Relaxed structures: Im-3m Na(110) on F-43m GaSb(110)

2 cells of Na(110) on 1 of GaSb(110), with [001] along [1-10]; the film is strained by +3.3% and +3.3% in the plane and −2.4% along its normal. The learned potential PET-MAD placed the film on the substrate, for up to three pairs of terminations. DFT then relaxed up to 6 Å on each side of the interface, with the rest of the substrate held and the rest of the film rigid, and the same atoms of each slab alone.

The interface (Ga11Na8Sb11), relaxed in r2SCAN+rVV10:
30
Lattice="4.3202 0 0 0 6.1097 0 0 0 46.08" pbc="T T F"
Sb 2.155 1.736 6.761
Ga 4.313 0.458 7.541
Ga 2.165 3.026 9.099
Sb 0.003 4.568 9.227
Sb 2.163 1.552 11.334
Ga 0.003 0.015 11.37
Ga 2.16 3.055 13.516
Sb 0 4.582 13.516
Ga 0 0 15.676
Sb 2.16 1.527 15.676
Ga 2.16 3.055 17.836
Sb 0 4.582 17.836
Ga 0 0 19.996
Sb 2.16 1.527 19.996
Ga 2.16 3.055 22.156
Sb 0 4.582 22.156
Ga 4.318 0 24.314
Sb 2.158 1.522 24.313
Ga 2.158 3.045 26.465
Sb 4.318 4.594 26.488
Sb 2.158 1.598 28.7
Ga 4.319 6.07 28.715
Na 2.159 4.504 30.002
Na 4.318 1.82 30.979
Na 0.003 4.95 33.291
Na 2.161 1.908 33.792
Na 0 1.859 36.555
Na 2.16 4.914 36.555
Na 2.16 1.864 39.44
Na 0 4.918 39.44

The strained slab of Im-3m Na(110) alone (Na8), relaxed in r2SCAN+rVV10:
8
Lattice="4.3202 0 0 0 6.1097 0 0 0 22.4" pbc="T T F"
Na 0.002 1.842 6.896
Na 2.16 4.898 6.896
Na 2.153 1.867 9.728
Na 4.311 4.929 9.728
Na 4.318 1.852 12.619
Na 2.158 4.907 12.619
Na 2.158 1.856 15.504
Na 4.318 4.911 15.504
